Relaxed crystal structures

GaAl3O6 (R-3), relaxed in r2SCANh:
{"group": "R-3", "cell": {"a": 4.802, "c": 26.158}, "sites": [["Ga", "6c", 0, 0, 0.0722], ["Al", "6c", 0, 0, 0.1751], ["Al", "6c", 0, 0, 0.3246], ["Al", "6c", 0, 0, 0.4272], ["O", "18f", 0.001, 0.3112, 0.1259], ["O", "18f", 0.0112, 0.7049, 0.3746]]}

Cs2LuGaO4 (I-4), relaxed in r2SCANh:
{"group": "I-4", "cell": {"a": 6.119, "c": 8.643}, "sites": [["Ga", "2a", 0, 0, 0], ["Lu", "2c", 0, 0.5, 0.25], ["Cs", "2b", 0, 0, 0.5], ["Cs", "2d", 0, 0.5, 0.75], ["O", "8g", 0.093, 0.2332, 0.1186]]}

CsRbLuGaO4 (I-4), relaxed in r2SCANh:
{"group": "I-4", "cell": {"a": 6.031, "c": 8.521}, "sites": [["Ga", "2a", 0, 0, 0], ["Lu", "2c", 0, 0.5, 0.25], ["Cs", "2b", 0, 0, 0.5], ["Rb", "2d", 0, 0.5, 0.75], ["O", "8g", 0.1087, 0.2301, 0.1206]]}

RbHg2GaO4 (P42/n), relaxed in r2SCANh:
{"group": "P4_2/n", "origin": 1, "cell": {"a": 5.657, "c": 11.452}, "sites": [["Ga", "2a", 0, 0, 0], ["Rb", "2b", 0, 0, 0.5], ["Hg", "4c", 0.25, 0.25, 0.25], ["O", "8g", 0.2326, 0.1355, 0.0898]]}

CsRbLuGaO4 (Pca21), relaxed in r2SCANh:
{"group": "Pca2_1", "cell": {"a": 12.052, "b": 6.016, "c": 16.955}, "sites": [["Ga", "4a", 0.0085, 0.0165, 0.188], ["Ga", "4a", 0.7348, 0.4862, 0.9347], ["Lu", "4a", 0.9888, 0.4846, 0.8109], ["Lu", "4a", 0.2619, 0.0205, 0.0614], ["Rb", "4a", 0.0073, 0.4994, 0.0589], ["Rb", "4a", 1.0008, -0.0186, 0.9409], ["Cs", "4a", 0.2609, 0.5383, 0.1813], ["Cs", "4a", 0.7442, 0.9657, 0.8158], ["O", "4a", 0.3011, 0.3094, 0.0009], ["O", "4a", 0.7024, 0.2254, 0.9871], ["O", "4a", 0.4091, 0.9077, 0.1095], ["O", "4a", 0.6, 0.601, 0.9001], ["O", "4a", 0.1487, 0.0801, 0.1503], ["O", "4a", 0.8279, 0.4369, 0.8505], ["O", "4a", 0.9856, 0.1859, 0.2781], ["O", "4a", 0.0085, 0.2812, 0.7128]]}

Cs7Lu3Ga4HfO16 (P-4), relaxed in r2SCANh:
{"group": "P-4", "cell": {"a": 8.55, "c": 8.773}, "sites": [["Hf", "1a", 0, 0, 0], ["Lu", "1c", 0.5, 0.5, 0], ["Lu", "2g", 0, 0.5, 0.4715], ["Ga", "4h", 0.2731, 0.244, 0.2483], ["Cs", "1d", 0.5, 0.5, 0.5], ["Cs", "2g", 0, 0.5, 0.0181], ["Cs", "4h", 0.2061, 0.2265, 0.7119], ["O", "4h", 0.133, 0.1341, 0.1217], ["O", "4h", 0.5579, 0.691, 0.137], ["O", "4h", 0.5892, 0.1701, 0.6695], ["O", "4h", 0.1074, 0.667, 0.603]]}

Cs2LuGaO4 (Cmc21), relaxed in r2SCANh:
{"group": "Cmc2_1", "cell": {"a": 6.306, "b": 13.254, "c": 8.293}, "sites": [["Ga", "4a", 0, 0.3129, 0.146], ["Lu", "4a", 0, 0.2015, 0.8584], ["Cs", "4a", 0, 0.4302, 0.575], ["Cs", "4a", 0, 0.0814, 0.4234], ["O", "4a", 0, 0.3541, 0.9273], ["O", "4a", 0, 0.1723, 0.1052], ["O", "8b", 0.2355, 0.3596, 0.2488]]}

Cs2LuGaO4 (P63mc), relaxed in r2SCANh:
{"group": "P6_3mc", "cell": {"a": 6.216, "c": 10.837}, "sites": [["Cs", "2a", 0, 0, 0], ["Cs", "2b", "1/3", "2/3", 0.1814], ["Lu", "2b", "1/3", "2/3", 0.8522], ["Ga", "2b", "1/3", "2/3", 0.4923], ["O", "2b", "1/3", "2/3", 0.661], ["O", "6c", 0.4922, 0.5078, 0.4295]]}

Cs2LuGaO4 (Cc), relaxed in r2SCAN:
{"group": "Cc", "cell": {"a": 6.219, "b": 10.773, "c": 10.851, "beta": 90}, "sites": [["Cs", "4a", 0.98, 0.0001, 0], ["Cs", "4a", 0.9781, 0.3334, 0.18], ["Lu", "4a", -0.018, 0.3334, 0.8507], ["Ga", "4a", -0.0182, 0.3333, 0.4909], ["O", "4a", -0.0095, 0.3334, 0.6597], ["O", "4a", 0.9793, 0.4923, 0.4278], ["O", "4a", 0.2179, 0.2538, 0.4248], ["O", "4a", 0.7408, 0.2538, 0.431]]}

Cs2LuGaO4 (Cc), relaxed in r2SCAN:
{"group": "Cc", "cell": {"a": 6.148, "b": 10.543, "c": 21.002, "beta": 89.64}, "sites": [["Ga", "4a", 0, -0.0107, 0.05], ["Ga", "4a", -0.0132, 0.335, 0.2929], ["Lu", "4a", -0.0045, 0.6565, 0.98], ["Lu", "4a", -0.0086, 0.0032, 0.231], ["Cs", "4a", -0.0154, 0.3257, 0.0801], ["Cs", "4a", -0.0126, 0.665, 0.1585], ["Cs", "4a", -0.0249, 0.6802, 0.3408], ["Cs", "4a", -0.0309, 0.0168, 0.3956], ["O", "4a", 0.0538, 1.0062, 0.1349], ["O", "4a", 0.9392, 0.8239, 0.0278], ["O", "4a", 0.2459, 0.0367, 0.0049], ["O", "4a", 0.7683, 0.0867, 0.0243], ["O", "4a", 0.0293, 0.323, 0.381], ["O", "4a", 0.8889, 0.1793, 0.2636], ["O", "4a", 0.2538, 0.3721, 0.2557], ["O", "4a", 0.7787, 0.458, 0.2775]]}

Cs2LuGaO4 (P1), relaxed in r2SCANh:
{"group": "P1", "cell": {"a": 6.158, "b": 6.157, "c": 16.364, "alpha": 79.22, "beta": 89.77, "gamma": 120.05}, "sites": [["Ga", "1a", 0.973, 0.946, 0.066], ["Ga", "1a", 0.2025, 0.3992, 0.3868], ["Ga", "1a", 0.7566, 0.5063, 0.73], ["Lu", "1a", 0.67, 0.3394, 0.9728], ["Lu", "1a", 0.8986, 0.792, 0.3044], ["Lu", "1a", 0.125, 0.2388, 0.6325], ["Cs", "1a", 0.2874, 0.5863, 0.0914], ["Cs", "1a", 0.5871, 0.1849, 0.2018], ["Cs", "1a", 0.5079, 0.041, 0.4403], ["Cs", "1a", 0.8116, 0.6497, 0.5225], ["Cs", "1a", 0.406, 0.8254, 0.7426], ["Cs", "1a", 0.0187, 0.0743, 0.8566], ["O", "1a", 0.8128, 0.6358, 0.0348], ["O", "1a", 0.2894, 0.1448, 0.0072], ["O", "1a", 0.7928, 0.106, 0.0351], ["O", "1a", 0.0063, 0.9099, 0.1775], ["O", "1a", 0.966, 0.0986, 0.3574], ["O", "1a", 0.5211, 0.5091, 0.3371], ["O", "1a", 0.1142, 0.6475, 0.3612], ["O", "1a", 0.2081, 0.3276, 0.5028], ["O", "1a", 0.9109, 0.8526, 0.6833], ["O", "1a", 0.929, 0.3876, 0.6778], ["O", "1a", 0.4379, 0.359, 0.6969], ["O", "1a", 0.7667, 0.4474, 0.843]]}

Cs2LuGaO4 (P1), relaxed in r2SCANh:
{"group": "P1", "cell": {"a": 6.149, "b": 6.149, "c": 21.117, "alpha": 98.32, "beta": 89.8, "gamma": 120.41}, "sites": [["Ga", "1a", 0.012, 0.023, 0.05], ["Ga", "1a", 0.3852, 0.8374, 0.2871], ["Ga", "1a", 0.8311, 0.6973, 0.5311], ["Ga", "1a", 0.5924, 0.2075, 0.793], ["Lu", "1a", 0.6533, 0.3114, 0.9795], ["Lu", "1a", 0.0263, 0.132, 0.2286], ["Lu", "1a", 0.4834, 0.9915, 0.4675], ["Lu", "1a", 0.9, 0.8246, 0.7192], ["Cs", "1a", 0.3412, 0.7072, 0.0775], ["Cs", "1a", 0.6875, 0.423, 0.1561], ["Cs", "1a", 0.7384, 0.5527, 0.341], ["Cs", "1a", 0.1086, 0.2719, 0.4014], ["Cs", "1a", 0.1796, 0.4154, 0.578], ["Cs", "1a", 0.5246, 0.1179, 0.6354], ["Cs", "1a", 0.2478, 0.5424, 0.8097], ["Cs", "1a", 0.9311, 0.9166, 0.8918], ["O", "1a", 0.7969, 0.6761, 0.0292], ["O", "1a", 0.2905, 0.1068, 0.004], ["O", "1a", 0.8486, 0.1785, 0.0237], ["O", "1a", 0.1192, 0.1286, 0.1351], ["O", "1a", 0.137, 0.4959, 0.2758], ["O", "1a", 0.638, 0.8959, 0.2329], ["O", "1a", 0.2296, 0.0234, 0.2805], ["O", "1a", 0.5293, 0.9331, 0.3714], ["O", "1a", 0.574, 0.3656, 0.5014], ["O", "1a", 0.1208, 0.7512, 0.4925], ["O", "1a", 0.7344, 0.9255, 0.5154], ["O", "1a", 0.8956, 0.7376, 0.6195], ["O", "1a", 0.6942, 0.5015, 0.7591], ["O", "1a", 0.7562, 0.0547, 0.7505], ["O", "1a", 0.254, 0.0003, 0.7669], ["O", "1a", 0.6722, 0.2782, 0.8793]]}

Cs2LuGaO4 (P1), relaxed in r2SCANh:
{"group": "P1", "cell": {"a": 12.315, "b": 6.147, "c": 16.332, "alpha": 79.08, "beta": 90.2, "gamma": 119.95}, "sites": [["Ga", "1a", 0.4865, 0.946, 0.066], ["Ga", "1a", 0.9868, 0.9362, 0.0665], ["Ga", "1a", 0.0993, 0.3826, 0.3863], ["Ga", "1a", 0.5996, 0.407, 0.3886], ["Ga", "1a", 0.3772, 0.5104, 0.7309], ["Ga", "1a", 0.8785, 0.491, 0.7309], ["Lu", "1a", 0.3364, 0.3422, 0.9734], ["Lu", "1a", 0.837, 0.3333, 0.9733], ["Lu", "1a", 0.4464, 0.7954, 0.3044], ["Lu", "1a", 0.9457, 0.7675, 0.3051], ["Lu", "1a", 0.0596, 0.2194, 0.6327], ["Lu", "1a", 0.5598, 0.2444, 0.6343], ["Cs", "1a", 0.153, 0.6029, 0.093], ["Cs", "1a", 0.6531, 0.5862, 0.0917], ["Cs", "1a", 0.2995, 0.1951, 0.2045], ["Cs", "1a", 0.8004, 0.1776, 0.2015], ["Cs", "1a", 0.2559, 0.0208, 0.4456], ["Cs", "1a", 0.762, 0.0239, 0.4374], ["Cs", "1a", 0.4156, 0.6367, 0.5226], ["Cs", "1a", 0.9101, 0.6393, 0.5231], ["Cs", "1a", 0.2121, 0.8281, 0.7435], ["Cs", "1a", 0.7126, 0.8297, 0.7432], ["Cs", "1a", 0.0301, 0.1101, 0.857], ["Cs", "1a", 0.5302, 0.0673, 0.8572], ["O", "1a", 0.4212, 0.6298, 0.0393], ["O", "1a", 0.9149, 0.6811, 0.0068], ["O", "1a", 0.157, 0.126, 0.0339], ["O", "1a", 0.6565, 0.1277, 0.0325], ["O", "1a", 0.415, 0.1173, 0.0056], ["O", "1a", 0.922, 0.1487, 0.0385], ["O", "1a", 0.4536, 0.919, 0.1774], ["O", "1a", -0.0461, 0.7883, 0.1781], ["O", "1a", 0.4881, 0.0965, 0.3625], ["O", "1a", 0.9927, 0.1118, 0.3381], ["O", "1a", 0.2664, 0.499, 0.3544], ["O", "1a", 0.7645, 0.4999, 0.3611], ["O", "1a", 0.5709, 0.667, 0.3379], ["O", "1a", 0.0629, 0.6434, 0.3608], ["O", "1a", 0.5753, 0.3684, 0.5047], ["O", "1a", 0.0706, 0.2604, 0.5028], ["O", "1a", 0.4677, 0.8537, 0.6788], ["O", "1a", 0.9642, 0.8433, 0.6992], ["O", "1a", 0.4652, 0.3639, 0.7009], ["O", "1a", 0.9696, 0.3825, 0.6789], ["O", "1a", 0.2299, 0.3718, 0.6809], ["O", "1a", 0.7292, 0.3776, 0.6833], ["O", "1a", 0.3461, 0.4703, 0.8437], ["O", "1a", 0.8501, 0.3598, 0.8438]]}

Cs2LuGaO4 (P1), relaxed in r2SCAN:
{"group": "P1", "cell": {"a": 6.175, "b": 6.183, "c": 31.941, "alpha": 95.51, "beta": 89.96, "gamma": 120.14}, "sites": [["Ga", "1a", 0.0065, 0.012, 0.033], ["Ga", "1a", 0.3514, 0.7643, 0.189], ["Ga", "1a", 0.7732, 0.5712, 0.3495], ["Ga", "1a", 0.5073, 0.0208, 0.5217], ["Ga", "1a", 0.9, 0.796, 0.6929], ["Ga", "1a", 0.6178, 0.2369, 0.8641], ["Lu", "1a", 0.6568, 0.3136, 0.9864], ["Lu", "1a", -0.0011, 0.0718, 0.1503], ["Lu", "1a", 0.4323, 0.8799, 0.3075], ["Lu", "1a", 0.8236, 0.6551, 0.473], ["Lu", "1a", 0.5511, 0.0964, 0.6444], ["Lu", "1a", 0.936, 0.8722, 0.8157], ["Cs", "1a", 0.3332, 0.6809, 0.0481], ["Cs", "1a", 0.6682, 0.3781, 0.1007], ["Cs", "1a", 0.6968, 0.4658, 0.222], ["Cs", "1a", 0.062, 0.1722, 0.2628], ["Cs", "1a", 0.1177, 0.2797, 0.3782], ["Cs", "1a", 0.4581, 0.9698, 0.4175], ["Cs", "1a", 0.1678, 0.3579, 0.5284], ["Cs", "1a", 0.8515, 0.7264, 0.5872], ["Cs", "1a", 0.2286, 0.4647, 0.6985], ["Cs", "1a", 0.5737, 0.168, 0.7583], ["Cs", "1a", 0.2736, 0.5683, 0.8701], ["Cs", "1a", 0.9439, 0.9306, 0.9283], ["O", "1a", 0.8233, 0.6702, 0.018], ["O", "1a", 0.2938, 0.1435, 0.0035], ["O", "1a", 0.817, 0.147, 0.0172], ["O", "1a", 0.1022, 0.0921, 0.0892], ["O", "1a", 0.1149, 0.424, 0.1822], ["O", "1a", 0.6121, 0.8453, 0.1537], ["O", "1a", 0.1848, 0.9405, 0.1848], ["O", "1a", 0.4877, 0.8435, 0.2446], ["O", "1a", 0.5253, 0.2461, 0.3299], ["O", "1a", 0.07, 0.6415, 0.3248], ["O", "1a", 0.6723, 0.7987, 0.3397], ["O", "1a", 0.8255, 0.5877, 0.4078], ["O", "1a", 0.6397, 0.3292, 0.5012], ["O", "1a", 0.6599, 0.8602, 0.4942], ["O", "1a", 0.1745, 0.8423, 0.503], ["O", "1a", 0.5567, 0.0507, 0.5788], ["O", "1a", 0.7266, 0.4627, 0.6709], ["O", "1a", 0.2001, 0.9385, 0.6668], ["O", "1a", 0.7247, 0.9398, 0.674], ["O", "1a", 0.9496, 0.8382, 0.7501], ["O", "1a", 0.7531, 0.5338, 0.8397], ["O", "1a", 0.7574, 0.0587, 0.8383], ["O", "1a", 0.2818, 0.0601, 0.8475], ["O", "1a", 0.6878, 0.2964, 0.921]]}

Cs2LuGaO4 (P1), relaxed in r2SCANh:
{"group": "P1", "cell": {"a": 6.149, "b": 6.15, "c": 36.801, "alpha": 89.95, "beta": 89.85, "gamma": 120.21}, "sites": [["Ga", "1a", 0.995, 0.99, 0.0283], ["Ga", "1a", 0.29, 0.6434, 0.1629], ["Ga", "1a", 0.6522, 0.3387, 0.3013], ["Ga", "1a", 0.3244, 0.6719, 0.4497], ["Ga", "1a", 0.657, 0.3358, 0.5953], ["Ga", "1a", 0.9926, 1.0027, 0.734], ["Ga", "1a", 0.6633, 0.3406, 0.8828], ["Lu", "1a", 0.6604, 0.3257, 0.9883], ["Lu", "1a", 0.9515, 0.9779, 0.1295], ["Lu", "1a", 0.3256, 0.6758, 0.2652], ["Lu", "1a", 0.6576, 0.3386, 0.4078], ["Lu", "1a", 0.3221, 0.6649, 0.5552], ["Lu", "1a", 0.6613, 0.3409, 0.6986], ["Lu", "1a", -0.0021, 1.0076, 0.8407], ["Cs", "1a", 0.3153, 0.6548, 0.0427], ["Cs", "1a", 0.6354, 0.3172, 0.0875], ["Cs", "1a", 0.6226, 0.3229, 0.1921], ["Cs", "1a", 0.9727, 0.0013, 0.2269], ["Cs", "1a", 0.985, 0.0257, 0.3268], ["Cs", "1a", 0.3109, 0.689, 0.3601], ["Cs", "1a", 0.9752, -0.0024, 0.4577], ["Cs", "1a", 0.6299, 0.3232, 0.5053], ["Cs", "1a", 0.9796, 0.9872, 0.6088], ["Cs", "1a", 0.3172, 0.66, 0.6557], ["Cs", "1a", 0.3164, 0.681, 0.759], ["Cs", "1a", 0.6473, 0.3454, 0.7934], ["Cs", "1a", 0.3152, 0.6647, 0.8903], ["Cs", "1a", 0.968, 0.9861, 0.9382], ["O", "1a", 0.7931, 0.6571, 0.0165], ["O", "1a", 0.29, 0.1122, 0.0025], ["O", "1a", 0.834, 0.1576, 0.0137], ["O", "1a", 0.0731, 0.037, 0.0765], ["O", "1a", 0.0481, 0.3097, 0.1565], ["O", "1a", 0.5633, 0.7391, 0.1328], ["O", "1a", 0.1367, 0.8337, 0.1591], ["O", "1a", 0.4033, 0.6811, 0.2109], ["O", "1a", 0.4074, 0.027, 0.2847], ["O", "1a", 0.9557, 0.4214, 0.2797], ["O", "1a", 0.5577, 0.5755, 0.2928], ["O", "1a", 0.6871, 0.3188, 0.3515], ["O", "1a", 0.4461, 0.9901, 0.4309], ["O", "1a", 0.4962, 0.5406, 0.4257], ["O", "1a", 0.9949, 0.4899, 0.435], ["O", "1a", 0.373, 0.6797, 0.4987], ["O", "1a", 0.5041, 1.0052, 0.5814], ["O", "1a", 0.9529, 0.5137, 0.5697], ["O", "1a", 0.4502, 0.4575, 0.5819], ["O", "1a", 0.7274, 0.377, 0.6436], ["O", "1a", 0.7414, 0.6833, 0.721], ["O", "1a", 0.2935, 0.0745, 0.7122], ["O", "1a", 0.9018, 0.2387, 0.7227], ["O", "1a", 0.0365, 1.0076, 0.7842], ["O", "1a", 0.7866, 0.6546, 0.8623], ["O", "1a", 0.8316, 0.2019, 0.8599], ["O", "1a", 0.3332, 0.1576, 0.8684], ["O", "1a", 0.7142, 0.3611, 0.9317]]}
